Relaxed surfaces of Pd2BiTe3 (P21)

Miller indices refer to the conventional cell with roughly a = 6.7 Å, b = 6.7 Å, c = 6.7 Å, beta = 90.0°. A slab's termination, or an adsorbate's site, needn't be the most stable one. Unless it was free, the lattice is the bulk crystal's, which may come from another functional.

A (001) slab with O added as an adsorbate (4 Bi, 1 O, 8 Pd and 12 Te atoms), relaxed in r2SCAN with the first 12 atoms held:
25
Lattice="6.6657 0 0 0 6.7338 0 0 0 26.1858" pbc="T T F"
Te 2.287 0.986 5.904
Te 0.763 4.461 6
Pd 3.11 3.408 6.845
Pd 6.613 0.114 6.965
Te 5.672 2.62 7.395
Bi 4.002 5.96 7.531
Bi 2.247 2.35 9.265
Te 0.633 5.814 9.43
Pd 6.405 3.254 10.131
Pd 3.126 6.603 10.184
Te 5.608 0.749 10.985
Te 3.914 4.082 10.977
Te 2.303 0.721 12.71
Te 0.59 4.098 12.705
Pd 3.088 3.244 13.536
Pd 6.494 6.607 13.554
Te 5.568 2.441 14.281
Bi 3.983 5.718 14.406
Bi 2.105 2.439 16.095
Te 0.594 5.969 16.298
Pd 6.239 3.484 16.704
Pd 3.153 6.709 16.829
Te 5.533 1.048 17.705
O 2.924 3.237 17.9
Te 4.263 4.626 18.04

A (001) slab with O added as an adsorbate (4 Bi, 1 O, 8 Pd and 12 Te atoms), relaxed in r2SCAN with the first 12 atoms held:
25
Lattice="6.6657 0 0 0 6.7338 0 0 0 26.1858" pbc="T T F"
Te 2.287 0.986 5.904
Te 0.763 4.461 6
Pd 3.11 3.408 6.845
Pd 6.613 0.114 6.965
Te 5.672 2.62 7.395
Bi 4.002 5.96 7.531
Bi 2.247 2.35 9.265
Te 0.633 5.814 9.43
Pd 6.405 3.254 10.131
Pd 3.126 6.603 10.184
Te 5.608 0.749 10.985
Te 3.914 4.082 10.977
Te 2.311 0.728 12.717
Te 0.612 4.136 12.709
Pd 3.101 3.249 13.509
Pd 6.491 6.627 13.592
Te 5.601 2.447 14.274
Bi 3.996 5.729 14.411
Bi 2.223 2.613 16.14
Te 0.633 5.872 16.205
Pd 6.236 3.474 16.695
Pd 3.132 0.068 16.803
O 6.567 0 17.835
Te 3.924 4.394 17.82
Te 5.131 1.388 17.932

A (001) slab with O added as an adsorbate (4 Bi, 1 O, 8 Pd and 12 Te atoms), relaxed in r2SCAN with the first 12 atoms held:
25
Lattice="6.6657 0 0 0 6.7338 0 0 0 26.1858" pbc="T T F"
Te 2.287 0.986 5.904
Te 0.763 4.461 6
Pd 3.11 3.408 6.845
Pd 6.613 0.114 6.965
Te 5.672 2.62 7.395
Bi 4.002 5.96 7.531
Bi 2.247 2.35 9.265
Te 0.633 5.814 9.43
Pd 6.405 3.254 10.131
Pd 3.126 6.603 10.184
Te 5.608 0.749 10.985
Te 3.914 4.082 10.977
Te 2.29 0.728 12.71
Te 0.579 4.119 12.707
Pd 3.049 3.258 13.498
Pd 6.455 6.636 13.547
Te 5.531 2.435 14.236
Bi 3.952 5.724 14.435
Bi 2.214 2.641 16.164
Te 0.606 5.981 16.189
Pd 6.284 3.548 16.718
Pd 3.109 0.076 16.842
Te 5.416 1.172 17.609
Te 3.944 4.396 17.793
O 5.676 0.793 19.358

A (001) slab (4 Bi, 8 Pd and 12 Te atoms), relaxed in r2SCAN with the first 12 atoms held:
24
Lattice="6.6657 0 0 0 6.7338 0 0 0 26.1858" pbc="T T F"
Te 2.287 0.986 5.904
Te 0.763 4.461 6
Pd 3.11 3.408 6.845
Pd 6.613 0.114 6.965
Te 5.672 2.62 7.395
Bi 4.002 5.96 7.531
Bi 2.247 2.35 9.265
Te 0.633 5.814 9.43
Pd 6.405 3.254 10.131
Pd 3.126 6.603 10.184
Te 5.608 0.749 10.985
Te 3.914 4.082 10.977
Te 2.287 0.722 12.71
Te 0.589 4.121 12.704
Pd 3.071 3.244 13.503
Pd 6.459 6.625 13.56
Te 5.561 2.457 14.26
Bi 3.944 5.725 14.423
Bi 2.189 2.596 16.151
Te 0.51 5.989 16.286
Pd 6.237 3.485 16.724
Pd 3.07 0.041 16.842
Te 5.412 1.101 17.68
Te 3.894 4.35 17.79

A (001) slab with CO added as an adsorbate (4 Bi, 1 C, 1 O, 8 Pd and 12 Te atoms), relaxed in r2SCAN with the first 12 atoms held:
26
Lattice="6.6657 0 0 0 6.7338 0 0 0 26.1858" pbc="T T F"
Te 2.287 0.986 5.904
Te 0.763 4.461 6
Pd 3.11 3.408 6.845
Pd 6.613 0.114 6.965
Te 5.672 2.62 7.395
Bi 4.002 5.96 7.531
Bi 2.247 2.35 9.265
Te 0.633 5.814 9.43
Pd 6.405 3.254 10.131
Pd 3.126 6.603 10.184
Te 5.608 0.749 10.985
Te 3.914 4.082 10.977
Te 2.292 0.676 12.72
Te 0.593 4.075 12.693
Pd 3.062 3.215 13.509
Pd 6.424 6.585 13.537
Te 5.551 2.38 14.227
Bi 3.917 5.695 14.528
Bi 2.223 2.455 16.111
Te 0.53 5.775 16.119
Pd 6.289 3.314 16.69
Pd 3.062 6.61 17.087
Te 5.658 0.901 17.653
Te 3.955 4.061 17.849
C 2.479 0.29 18.93
O 2.238 0.463 20.025

A (001) slab with CO added as an adsorbate (4 Bi, 1 C, 1 O, 8 Pd and 12 Te atoms), relaxed in r2SCAN with the first 12 atoms held:
26
Lattice="6.6657 0 0 0 6.7338 0 0 0 26.1858" pbc="T T F"
Te 2.287 0.986 5.904
Te 0.763 4.461 6
Pd 3.11 3.408 6.845
Pd 6.613 0.114 6.965
Te 5.672 2.62 7.395
Bi 4.002 5.96 7.531
Bi 2.247 2.35 9.265
Te 0.633 5.814 9.43
Pd 6.405 3.254 10.131
Pd 3.126 6.603 10.184
Te 5.608 0.749 10.985
Te 3.914 4.082 10.977
Te 2.297 0.711 12.715
Te 0.593 4.112 12.706
Pd 3.075 3.236 13.503
Pd 6.466 6.619 13.553
Te 5.569 2.446 14.259
Bi 3.96 5.713 14.428
Bi 2.195 2.591 16.159
Te 0.528 5.982 16.286
Pd 6.25 3.476 16.724
Pd 3.086 0.038 16.849
Te 5.439 1.084 17.686
Te 3.912 4.342 17.787
C 1.036 5.534 20.219
O 1.55 6.32 20.842
